Relaxed surfaces of AuBi2 (P-3m1)

Miller indices refer to the conventional cell with roughly a = 4.3 Å, c = 4.8 Å. A slab's termination, or an adsorbate's site, needn't be the most stable one. Unless it was free, the lattice is the bulk crystal's, which may come from another functional.

A (0001) slab (3 Au and 6 Bi atoms), relaxed in r2SCAN+rVV10:
9
Lattice="4.2644 0 0 -2.1322 3.693 0 0 0 27.9582" pbc="T T F"
Bi 2.132 1.231 7.273
Au 0 0 8.638
Bi 0 2.462 10.055
Bi 2.132 1.231 12.56
Au 0 0 13.979
Bi 0 2.462 15.399
Bi 2.132 1.231 17.904
Au 0 0 19.32
Bi 0 2.462 20.685

A (10-13) slab (10 Au and 20 Bi atoms), relaxed in r2SCAN+rVV10:
30
Lattice="4.2644 0 0 2.1322 12.2819 0 0 0 32.4806" pbc="T T F"
Bi 4.268 8.813 8.934
Bi 4.287 1.134 8.957
Au 4.288 11.668 9.375
Bi 2.138 5.008 10.43
Au 2.136 7.817 10.498
Bi 2.155 10.633 10.953
Bi 4.276 1.849 11.964
Au 4.269 4.653 12.238
Bi 4.27 7.475 12.356
Bi 4.274 10.706 13.711
Au 2.146 1.268 13.751
Bi 2.14 4.141 14.087
Bi 2.12 7.361 15.193
Au 2.142 10.22 15.493
Bi 4.284 0.831 15.656
Bi 4.245 3.945 16.825
Au 4.255 6.838 16.988
Bi 4.277 9.698 17.288
Bi 2.124 0.635 18.393
Au 2.118 3.508 18.729
Bi 2.123 6.353 18.77
Bi 2.126 9.583 20.124
Au 4.26 0.123 20.242
Bi 4.253 2.927 20.516
Bi 4.242 6.425 21.528
Au 4.261 9.241 21.983
Bi 4.259 12.05 22.05
Au 2.109 5.39 23.105
Bi 4.242 3.642 23.523
Bi 2.128 8.245 23.547
